Relaxed surfaces of C25BLaBa3F5 (P1)

Miller indices refer to the conventional cell with roughly a = 9.0 Å, b = 9.0 Å, c = 5.9 Å, alpha = 90.0°, beta = 90.0°, gamma = 120.0°. A slab's termination, or an adsorbate's site, needn't be the most stable one. Unless it was free, the lattice is the bulk crystal's, which may come from another functional.

A (001) slab (2 B, 6 Ba, 50 C, 10 F and 2 La atoms), relaxed in r2SCAN with the first 35 atoms held:
70
Lattice="8.9774 0 0 -4.4829 7.7773 0 0 0 24.6917" pbc="T T F"
La 6.573 0.682 10.553
Ba 1.8 0.872 10.945
F 4.541 1.907 10.853
F -0.636 2.232 10.87
Ba -0.36 4.747 10.893
Ba 4.282 4.81 10.918
F -2.424 6.088 10.906
F 1.77 6.11 10.868
F 4.13 7.347 10.85
B 6.365 1.134 13.747
C 7.438 0.093 13.784
C -0.175 0.521 13.823
C 4.931 0.716 13.781
C 3.928 1.723 13.807
C 0.142 1.926 13.842
C 1.524 2.323 13.84
C 6.726 2.584 13.771
C -0.876 2.942 13.806
C 4.295 3.106 13.778
C 5.674 3.54 13.77
C 1.874 3.719 13.783
C 3.257 4.11 13.771
C -0.524 4.332 13.821
C 0.847 4.722 13.807
C 6.015 4.929 13.779
C -1.583 5.31 13.824
C 3.612 5.494 13.793
C 4.987 5.914 13.792
C 1.199 6.119 13.818
C 2.581 6.495 13.797
C 0.137 7.098 13.827
C -3.632 7.308 13.814
C 2.553 1.331 13.856
C -1.234 6.697 13.861
C -2.257 7.7 13.851
C 5.231 0.198 7.936
C 1.463 0.404 7.913
C 2.835 0.803 7.936
C 8.052 0.965 7.937
C 0.434 1.393 7.944
C 5.542 1.589 7.929
B 6.978 2.007 7.91
C 3.164 2.207 7.945
C 4.536 2.597 7.929
C -1.639 3.459 7.941
C -0.264 3.821 7.925
C 4.907 3.987 7.911
C 6.291 4.417 7.918
C 2.489 4.596 7.925
C 3.875 4.984 7.892
C 0.091 5.207 7.899
C 1.464 5.598 7.909
C -2.348 5.803 7.895
C -0.965 6.19 7.912
C 4.227 6.369 7.893
C -3.376 6.788 7.894
C 1.809 6.99 7.918
C 3.202 7.367 7.91
C -0.624 7.574 7.945
C 0.758 2.8 7.956
C 2.134 3.2 7.954
La 1.527 7.703 16.261
Ba 1.523 0.092 16.598
Ba -0.828 4.232 16.646
Ba 3.912 4.275 16.579
F 6.023 2.231 16.915
F 1.53 5.316 16.864
F 3.649 7.041 17.011
F -0.577 7.087 17.073
F -2.946 5.381 17.378

A (001) slab (2 B, 6 Ba, 50 C, 10 F and 2 La atoms), relaxed in r2SCAN with the first 35 atoms held:
70
Lattice="8.9774 0 0 -4.4829 7.7773 0 0 0 24.9554" pbc="T T F"
C 7.438 0.093 11.131
C 4.931 0.716 11.129
B 6.365 1.134 11.094
C 6.726 2.584 11.118
C 4.295 3.106 11.125
C 5.674 3.54 11.117
C 1.874 3.719 11.13
C 3.257 4.11 11.119
C 6.015 4.929 11.127
C 3.612 5.494 11.141
C 4.987 5.914 11.139
C 2.581 6.495 11.144
C -0.175 0.521 11.171
C 2.553 1.331 11.204
C 3.928 1.723 11.155
C 0.142 1.926 11.189
C 1.524 2.323 11.188
C -0.876 2.942 11.154
C -0.524 4.332 11.168
C 0.847 4.722 11.154
C -1.583 5.31 11.171
C 1.199 6.119 11.166
C -1.234 6.697 11.209
C 0.137 7.098 11.175
C -3.632 7.308 11.161
C -2.257 7.7 11.199
La 1.527 7.596 13.747
F 3.979 1.044 14.047
F 3.567 6.484 14.045
Ba 1.237 0.009 14.139
F 7.779 1.369 14.064
Ba -0.923 3.884 14.088
Ba 3.719 3.947 14.112
F -2.987 5.225 14.101
F 1.207 5.247 14.062
F -0.849 7.349 7.622
F 5.984 1.223 7.777
F 1.233 1.301 7.968
F -0.813 4.183 8.056
F 3.645 7.29 8.055
Ba 1.295 6.243 8.337
Ba 3.632 2.047 8.403
Ba -2.97 6.257 8.417
La -0.932 1.89 8.668
B 5.849 0.375 16.958
C 3.411 0.965 17.02
C -0.371 1.173 17.032
C 1.003 1.572 17.043
C 6.211 1.828 16.967
C 7.583 2.192 17.03
C 3.778 2.36 17.013
C 5.162 2.788 17
C 1.361 2.967 17.029
C 2.747 3.353 17.039
C 5.5 4.175 17.049
C 3.093 4.746 17.049
C 0.679 5.363 17.043
C 2.07 5.742 17.022
C -0.379 6.347 17.025
C 2.442 7.114 16.974
C 3.8 7.542 17.019
C -0.071 7.736 16.982
C 2.037 0.578 17.06
C -1.043 3.577 17.084
C 0.336 3.975 17.064
C -2.093 4.562 17.074
C 4.472 5.163 17.053
C -1.749 5.946 17.061
C 4.829 6.556 17.057
C -2.775 6.95 17.072
